Relaxed surfaces of Fe5Sn7 (I4mm)

Miller indices refer to the conventional cell with roughly a = 8.3 Å, c = 6.6 Å. A slab's termination, or an adsorbate's site, needn't be the most stable one. Unless it was free, the lattice is the bulk crystal's, which may come from another functional.

A (101) slab (20 Fe and 28 Sn atoms, net moment 0.7 μB), relaxed in RPBE with the first 16 atoms held:
48
Lattice="6.8501 0 0 3.2691 13.3067 0 0 0 24.7769" pbc="T T F"
Sn 7.864 6.166 10.545
Sn 9.499 12.819 10.545
Fe 5.347 4.198 10.6
Fe 6.981 10.851 10.6
Fe 3.256 2.553 11.131
Fe 4.891 9.206 11.131
Sn 5.416 1.939 12.387
Sn 3.173 4.791 12.39
Sn 7.05 8.593 12.387
Sn 4.808 11.444 12.39
Sn 2.019 1.583 13.118
Sn 3.654 8.236 13.118
Sn 6.23 4.885 13.168
Sn 7.864 11.538 13.168
Fe 8.402 6.581 13.668
Fe 10.036 13.235 13.668
Sn 3.442 10.928 7.076
Sn 4.608 0.575 7.167
Sn 5.006 4.057 7.731
Sn 6.944 10.721 7.842
Sn 0.817 0.576 7.879
Sn 2.341 7.467 7.946
Fe 3.084 2.361 8.647
Fe 4.782 9.163 8.656
Fe 5.276 1.929 9.579
Fe 3.152 4.65 9.628
Fe 6.952 8.576 9.618
Fe 4.784 11.392 9.575
Sn 0.857 3.119 9.882
Sn 4.822 6.789 9.877
Sn 2.528 9.691 10.122
Sn 3.144 0.125 10.159
Fe 6.775 2.203 14.676
Fe 3.776 6.031 14.743
Fe 8.382 8.885 14.733
Fe 5.388 12.691 14.673
Sn 4.495 0.458 15.638
Sn 1.564 4.261 15.731
Sn 6.117 7.018 15.721
Fe 3.764 8.332 15.701
Sn 6.159 10.182 15.694
Fe 2.063 1.606 15.778
Sn 4.615 3.606 15.79
Sn 3.044 10.92 15.764
Fe 0.179 0.152 16.137
Fe 1.864 6.847 16.063
Sn 6.823 2.383 17.644
Sn 5.49 12.523 17.602

A (101) slab (20 Fe and 28 Sn atoms, net moment 0.8 μB), relaxed in RPBE with the first 26 atoms held:
48
Lattice="6.8501 0 0 3.2691 13.3067 0 0 0 24.7769" pbc="T T F"
Sn 6.823 2.383 5.883
Sn 5.49 12.523 5.925
Fe 0.179 0.152 7.39
Fe 1.864 6.847 7.464
Fe 2.063 1.606 7.749
Sn 4.615 3.606 7.737
Sn 1.564 4.261 7.796
Sn 6.117 7.018 7.806
Fe 3.764 8.332 7.826
Sn 6.159 10.182 7.833
Sn 3.044 10.92 7.762
Sn 4.495 0.458 7.889
Fe 3.776 6.031 8.784
Fe 8.382 8.885 8.793
Fe 6.775 2.203 8.851
Fe 5.388 12.691 8.854
Fe 8.402 6.581 9.859
Fe 10.036 13.235 9.859
Sn 2.019 1.583 10.409
Sn 6.23 4.885 10.359
Sn 3.654 8.236 10.409
Sn 7.864 11.538 10.359
Sn 5.416 1.939 11.14
Sn 3.173 4.791 11.137
Sn 7.05 8.593 11.14
Sn 4.808 11.444 11.137
Fe 3.261 2.551 12.511
Fe 4.899 9.23 12.518
Fe 5.319 4.189 12.947
Fe 6.92 10.819 12.907
Sn 7.793 6.118 13.032
Sn 9.422 12.796 12.987
Sn 3.085 0.097 13.42
Sn 2.466 9.675 13.467
Sn 0.81 3.099 13.728
Sn 4.767 6.763 13.744
Fe 3.107 4.621 13.92
Fe 6.884 8.542 13.928
Fe 5.227 1.912 13.983
Fe 4.717 11.367 13.993
Fe 3.036 2.332 14.969
Fe 4.708 9.145 14.967
Sn 2.262 7.436 15.628
Sn 0.748 0.541 15.676
Sn 6.89 10.7 15.697
Sn 4.963 4.039 15.833
Sn 4.547 0.505 16.396
Sn 3.314 10.911 16.495

A (101) slab with N added as an adsorbate (20 Fe, 1 N and 28 Sn atoms, net moment 0.8 μB), relaxed in RPBE with the first 26 atoms held:
49
Lattice="6.8501 0 0 3.2691 13.3067 0 0 0 24.7769" pbc="T T F"
Sn 3.442 10.928 5.826
Sn 4.608 0.575 5.917
Sn 5.006 4.057 6.481
Sn 0.817 0.576 6.629
Sn 6.944 10.721 6.592
Sn 2.341 7.467 6.696
Fe 3.084 2.361 7.397
Fe 4.782 9.163 7.406
Fe 5.276 1.929 8.329
Fe 4.784 11.392 8.325
Fe 3.152 4.65 8.378
Fe 6.952 8.576 8.368
Sn 0.857 3.119 8.632
Sn 4.822 6.789 8.627
Sn 3.144 0.125 8.909
Sn 2.528 9.691 8.872
Sn 7.864 6.166 9.295
Sn 9.499 12.819 9.295
Fe 5.347 4.198 9.35
Fe 6.981 10.851 9.35
Fe 3.256 2.553 9.881
Fe 4.891 9.206 9.881
Sn 5.416 1.939 11.137
Sn 3.173 4.791 11.14
Sn 7.05 8.593 11.137
Sn 4.808 11.444 11.14
Sn 2.03 1.613 11.861
Sn 3.667 8.221 11.869
Sn 6.248 4.834 12.044
Sn 7.806 11.564 12.015
Fe 10.037 13.225 12.393
Fe 8.381 6.591 12.464
Fe 5.416 12.694 13.399
Fe 6.773 2.175 13.452
Fe 3.742 5.983 13.503
Fe 8.374 8.916 13.586
Sn 3.189 10.99 14.253
Sn 4.5 0.428 14.451
Fe 2.088 1.588 14.522
Sn 1.577 4.193 14.544
Sn 6.069 6.896 14.536
Fe 3.867 8.322 14.468
Sn 6.158 10.132 14.485
Sn 4.604 3.548 14.586
Fe 1.786 6.743 14.847
Fe 0.192 0.159 14.901
N 2.255 8.418 15.187
Sn 6.843 2.317 16.446
Sn 5.503 12.533 16.36

A (101) slab with O added as an adsorbate (20 Fe, 1 O and 28 Sn atoms, net moment 1.1 μB), relaxed in RPBE with the first 26 atoms held:
49
Lattice="6.8501 0 0 3.2691 13.3067 0 0 0 24.7769" pbc="T T F"
Sn 3.442 10.928 5.826
Sn 4.608 0.575 5.917
Sn 5.006 4.057 6.481
Sn 0.817 0.576 6.629
Sn 6.944 10.721 6.592
Sn 2.341 7.467 6.696
Fe 3.084 2.361 7.397
Fe 4.782 9.163 7.406
Fe 5.276 1.929 8.329
Fe 4.784 11.392 8.325
Fe 3.152 4.65 8.378
Fe 6.952 8.576 8.368
Sn 0.857 3.119 8.632
Sn 4.822 6.789 8.627
Sn 3.144 0.125 8.909
Sn 2.528 9.691 8.872
Sn 7.864 6.166 9.295
Sn 9.499 12.819 9.295
Fe 5.347 4.198 9.35
Fe 6.981 10.851 9.35
Fe 3.256 2.553 9.881
Fe 4.891 9.206 9.881
Sn 5.416 1.939 11.137
Sn 3.173 4.791 11.14
Sn 7.05 8.593 11.137
Sn 4.808 11.444 11.14
Sn 2.02 1.623 11.853
Sn 3.686 8.218 11.883
Sn 6.257 4.824 11.991
Sn 7.818 11.591 12.02
Fe 10.033 13.225 12.43
Fe 8.376 6.56 12.455
Fe 6.774 2.221 13.423
Fe 5.415 12.72 13.41
Fe 3.726 6.049 13.498
Fe 8.413 8.82 13.478
Sn 4.504 0.507 14.447
Sn 6.188 7.034 14.352
Sn 3.135 10.969 14.357
Fe 2.074 1.641 14.514
Sn 1.557 4.296 14.464
Sn 6.222 10.208 14.493
Sn 4.624 3.641 14.594
Fe 3.811 8.357 14.652
Fe 0.199 0.189 14.894
Fe 1.888 6.85 15.012
O 2.984 7.733 16.13
Sn 6.854 2.42 16.411
Sn 5.517 12.575 16.367

A (101) slab (20 Fe and 28 Sn atoms, net moment 0.8 μB), relaxed in RPBE with the first 26 atoms held:
48
Lattice="6.8501 0 0 3.2691 13.3067 0 0 0 24.7769" pbc="T T F"
Sn 3.442 10.928 5.826
Sn 4.608 0.575 5.917
Sn 5.006 4.057 6.481
Sn 0.817 0.576 6.629
Sn 6.944 10.721 6.592
Sn 2.341 7.467 6.696
Fe 3.084 2.361 7.397
Fe 4.782 9.163 7.406
Fe 5.276 1.929 8.329
Fe 4.784 11.392 8.325
Fe 3.152 4.65 8.378
Fe 6.952 8.576 8.368
Sn 0.857 3.119 8.632
Sn 4.822 6.789 8.627
Sn 3.144 0.125 8.909
Sn 2.528 9.691 8.872
Sn 7.864 6.166 9.295
Sn 9.499 12.819 9.295
Fe 5.347 4.198 9.35
Fe 6.981 10.851 9.35
Fe 3.256 2.553 9.881
Fe 4.891 9.206 9.881
Sn 5.416 1.939 11.137
Sn 3.173 4.791 11.14
Sn 7.05 8.593 11.137
Sn 4.808 11.444 11.14
Sn 3.655 8.184 11.799
Sn 2.02 1.622 11.866
Sn 7.831 11.539 12.045
Sn 6.239 4.861 12.055
Fe 10.015 13.212 12.436
Fe 8.403 6.579 12.478
Fe 6.775 2.198 13.442
Fe 5.387 12.707 13.427
Fe 3.79 6.025 13.506
Fe 8.39 8.892 13.485
Sn 4.494 0.477 14.428
Fe 3.778 8.336 14.398
Fe 2.069 1.617 14.53
Sn 1.579 4.272 14.524
Sn 6.128 7.036 14.513
Sn 6.169 10.184 14.493
Sn 3.079 10.92 14.504
Sn 4.616 3.608 14.599
Fe 0.183 0.158 14.891
Fe 1.884 6.869 14.852
Sn 6.837 2.379 16.416
Sn 5.488 12.535 16.371

A (101) slab (20 Fe and 28 Sn atoms, net moment 0.7 μB), relaxed in r2SCAN with the first 16 atoms held:
48
Lattice="6.8195 0 0 3.1723 13.2316 0 0 0 24.6679" pbc="T T F"
Fe 2.055 1.621 10.594
Fe 3.641 8.237 10.594
Sn 4.463 3.514 10.659
Sn 6.049 10.13 10.659
Fe 0.067 0.053 10.975
Fe 1.653 6.669 10.975
Sn 6.752 2.289 12.327
Sn 3.799 6.008 12.341
Sn 8.339 8.905 12.327
Sn 5.385 12.624 12.341
Sn 7.214 5.673 13.033
Sn 8.8 12.289 13.033
Sn 2.877 2.259 13.253
Sn 4.463 8.875 13.253
Fe 5.104 4.008 13.614
Fe 6.69 10.624 13.614
Sn 6.816 8.302 7.048
Sn 4.446 11.166 7.129
Sn 1.83 1.52 7.672
Sn 3.641 8.179 7.832
Sn 5.75 4.619 8.049
Sn 7.396 11.142 8.02
Fe 8.327 6.584 8.512
Fe 9.86 13.109 8.494
Sn 4.331 0.73 9.368
Sn 1.6 4.118 9.486
Fe 6.673 2.091 9.587
Fe 3.592 5.936 9.614
Fe 8.226 8.745 9.594
Fe 5.155 12.59 9.583
Sn 6.016 7.061 9.892
Sn 3.067 10.803 9.979
Fe 8.884 10.112 14.59
Fe 6.719 12.874 14.613
Fe 7.291 3.456 14.689
Fe 5.072 6.298 14.669
Sn 2.826 4.477 15.621
Fe 7.304 5.756 15.582
Sn 6.665 8.333 15.623
Sn 4.45 11.135 15.602
Sn 5.166 1.716 15.684
Sn 2.856 7.571 15.7
Fe 8.881 12.324 15.664
Sn 1.301 0.98 15.76
Fe 5.391 4.285 16.016
Fe 6.999 10.869 16.071
Sn 9.081 9.916 17.471
Sn 6.714 13.158 17.494

A (101) slab (20 Fe and 28 Sn atoms, net moment 0.7 μB), relaxed in r2SCAN with the first 26 atoms held:
48
Lattice="6.8195 0 0 3.1723 13.2316 0 0 0 24.6679" pbc="T T F"
Sn 9.081 9.916 5.947
Sn 6.714 13.158 5.924
Fe 6.999 10.869 7.347
Fe 5.391 4.285 7.402
Sn 1.301 0.98 7.657
Sn 5.166 1.716 7.733
Sn 2.856 7.571 7.718
Sn 2.826 4.477 7.797
Fe 7.304 5.756 7.835
Sn 6.665 8.333 7.795
Sn 4.45 11.135 7.816
Fe 8.881 12.324 7.754
Fe 7.291 3.456 8.729
Fe 5.072 6.298 8.749
Fe 8.884 10.112 8.828
Fe 6.719 12.874 8.805
Fe 5.104 4.008 9.804
Fe 6.69 10.624 9.804
Sn 2.877 2.259 10.165
Sn 4.463 8.875 10.165
Sn 7.214 5.673 10.385
Sn 8.8 12.289 10.385
Sn 6.752 2.289 11.091
Sn 3.799 6.008 11.077
Sn 8.339 8.905 11.091
Sn 5.385 12.624 11.077
Fe 0.072 0.037 12.483
Fe 1.653 6.702 12.481
Sn 4.384 3.415 12.692
Sn 5.956 10.093 12.696
Fe 1.999 1.574 12.826
Fe 3.575 8.18 12.823
Sn 3.031 10.781 13.476
Sn 5.994 7.023 13.563
Fe 6.625 2.084 13.839
Fe 3.58 5.873 13.795
Fe 8.154 8.751 13.822
Fe 5.145 12.546 13.855
Sn 1.571 4.099 13.985
Sn 4.299 0.705 14.116
Fe 8.352 6.596 14.931
Fe 9.861 13.105 14.949
Sn 5.667 4.522 15.324
Sn 7.332 11.101 15.37
Sn 3.64 8.166 15.592
Sn 1.812 1.516 15.757
Sn 4.404 11.137 16.312
Sn 6.762 8.275 16.375

A (101) slab with F added as an adsorbate (1 F, 20 Fe and 28 Sn atoms, net moment 1.2 μB), relaxed in r2SCAN with the first 26 atoms held:
49
Lattice="6.8195 0 0 3.1723 13.2316 0 0 0 24.6679" pbc="T T F"
Sn 6.816 8.302 5.798
Sn 4.446 11.166 5.879
Sn 1.83 1.52 6.422
Sn 3.641 8.179 6.582
Sn 5.75 4.619 6.799
Sn 7.396 11.142 6.77
Fe 9.86 13.109 7.244
Fe 8.327 6.584 7.262
Sn 4.331 0.73 8.118
Sn 1.6 4.118 8.236
Fe 6.673 2.091 8.337
Fe 8.226 8.745 8.344
Fe 5.155 12.59 8.333
Fe 3.592 5.936 8.364
Sn 6.016 7.061 8.642
Sn 3.067 10.803 8.729
Fe 2.055 1.621 9.344
Fe 3.641 8.237 9.344
Sn 4.463 3.514 9.409
Sn 6.049 10.13 9.409
Fe 0.067 0.053 9.725
Fe 1.653 6.669 9.725
Sn 6.752 2.289 11.077
Sn 3.799 6.008 11.091
Sn 8.339 8.905 11.077
Sn 5.385 12.624 11.091
Sn 7.214 5.623 11.73
Sn 8.81 12.311 11.724
Sn 2.94 2.23 12.016
Sn 4.448 8.931 12.042
Fe 5.103 3.991 12.444
Fe 6.665 10.594 12.365
Fe 8.916 10.158 13.308
Fe 6.754 12.882 13.337
Fe 7.321 3.476 13.408
Fe 5.131 6.294 13.38
Sn 2.907 4.493 14.249
Sn 6.751 8.381 14.25
Sn 5.184 1.742 14.41
Fe 7.374 5.781 14.437
Sn 4.475 11.165 14.387
Fe 8.914 12.356 14.381
Sn 1.32 1.009 14.497
Sn 2.938 7.6 14.451
Fe 7.035 10.906 14.81
Fe 5.428 4.3 14.883
F 6.58 5.21 16.134
Sn 9.098 9.934 16.206
Sn 6.734 13.198 16.222

A (101) slab (20 Fe and 28 Sn atoms, net moment 0.6 μB), relaxed in r2SCAN with the first 26 atoms held:
48
Lattice="6.8195 0 0 3.1723 13.2316 0 0 0 24.6679" pbc="T T F"
Sn 6.816 8.302 5.798
Sn 4.446 11.166 5.879
Sn 1.83 1.52 6.422
Sn 3.641 8.179 6.582
Sn 5.75 4.619 6.799
Sn 7.396 11.142 6.77
Fe 9.86 13.109 7.244
Fe 8.327 6.584 7.262
Sn 4.331 0.73 8.118
Sn 1.6 4.118 8.236
Fe 6.673 2.091 8.337
Fe 8.226 8.745 8.344
Fe 5.155 12.59 8.333
Fe 3.592 5.936 8.364
Sn 6.016 7.061 8.642
Sn 3.067 10.803 8.729
Fe 2.055 1.621 9.344
Fe 3.641 8.237 9.344
Sn 4.463 3.514 9.409
Sn 6.049 10.13 9.409
Fe 0.067 0.053 9.725
Fe 1.653 6.669 9.725
Sn 6.752 2.289 11.077
Sn 3.799 6.008 11.091
Sn 8.339 8.905 11.077
Sn 5.385 12.624 11.091
Sn 7.179 5.601 11.654
Sn 8.804 12.314 11.734
Sn 2.916 2.246 12.065
Sn 4.448 8.899 12.055
Fe 5.093 3.993 12.441
Fe 6.649 10.579 12.375
Fe 8.882 10.143 13.32
Fe 7.311 3.452 13.439
Fe 5.084 6.308 13.408
Fe 6.735 12.858 13.352
Fe 7.327 5.77 14.226
Sn 6.688 8.341 14.349
Sn 2.85 4.512 14.371
Sn 2.867 7.588 14.448
Sn 4.46 11.148 14.371
Fe 8.899 12.345 14.386
Sn 1.316 0.987 14.518
Sn 5.181 1.735 14.451
Fe 5.432 4.32 14.797
Fe 7.018 10.879 14.815
Sn 9.103 9.929 16.212
Sn 6.729 13.175 16.234
